Relaxed structures: Ni3Al with Cu on 7 of 15 Ni sites

The cell and atoms relaxed within their starting symmetry. The learned potential PET-MAD chose the sites of any additives.

The crystal (Al5Cu7Ni8), relaxed in r2SCAN:
{"group": "P-1", "cell": {"a": 4.979, "b": 6.187, "c": 8.101, "alpha": 72.41, "beta": 73.03, "gamma": 87.72}, "sites": [["Al", "1d", 0.5, 0, 0], ["Al", "2i", 0.0914, 0.4076, 0.8], ["Al", "2i", 0.2877, 0.209, 0.3939], ["Cu", "1h", 0.5, 0.5, 0.5], ["Cu", "2i", 0.1012, 0.899, 0.3], ["Cu", "2i", 0.3036, 0.699, 0.9005], ["Cu", "2i", 0.3973, 0.1004, 0.6986], ["Ni", "1a", 0, 0, 0], ["Ni", "1g", 0, 0.5, 0.5], ["Ni", "2i", 0.1973, 0.2978, 0.0972], ["Ni", "2i", 0.2099, 0.8051, 0.5976], ["Ni", "2i", 0.4057, 0.6027, 0.1986]]}
